Relaxed surfaces of HfCoSi (Pnma)

Miller indices refer to the conventional cell with roughly a = 6.4 Å, b = 3.8 Å, c = 7.1 Å. A slab's termination, or an adsorbate's site, needn't be the most stable one. Unless it was free, the lattice is the bulk crystal's, which may come from another functional.

A (201) slab (16 Co, 16 Hf and 16 Si atoms, net moment 3.4 μB), relaxed in r2SCAN:
48
Lattice="3.8595 0 0 0 15.4049 0 0 0 26.8086" pbc="T T F"
Si 0.965 13.963 7.611
Hf 2.895 0.492 8.256
Hf 2.895 7.988 8.498
Si 2.895 10.806 8.463
Co 2.895 13.322 8.528
Co 0.965 9.603 8.989
Si 0.965 2.033 9.441
Co 2.895 3.15 9.623
Hf 0.965 5.005 9.588
Co 0.965 14.941 9.771
Hf 0.965 12.128 9.886
Si 0.965 7.699 10.391
Si 2.895 13.984 10.682
Hf 2.895 9.613 11.058
Co 2.895 6.868 11.257
Hf 2.895 1.267 11.373
Si 2.895 4.477 11.434
Co 0.965 3.197 11.599
Si 0.965 10.987 12.438
Co 2.895 12.246 12.362
Co 0.965 8.514 12.644
Hf 0.965 14.182 12.564
Hf 0.965 5.75 12.843
Si 0.965 1.446 13.302
Si 2.895 7.566 13.506
Hf 2.895 3.261 13.966
Co 2.895 0.497 14.164
Hf 2.895 10.234 14.245
Co 0.965 12.17 14.447
Si 2.895 13.43 14.371
Co 2.895 5.814 15.209
Si 0.965 4.534 15.374
Hf 0.965 7.744 15.436
Co 0.965 2.143 15.552
Hf 0.965 14.803 15.751
Si 0.965 10.433 16.127
Si 2.895 1.313 16.418
Hf 2.895 12.288 16.922
Co 2.895 9.476 17.038
Hf 2.895 4.006 17.221
Co 0.965 5.862 17.185
Si 2.895 6.979 17.368
Co 2.895 14.813 17.82
Hf 0.965 1.023 18.31
Co 0.965 11.094 18.28
Si 0.965 13.61 18.345
Hf 0.965 8.52 18.552
Si 2.895 10.454 19.197
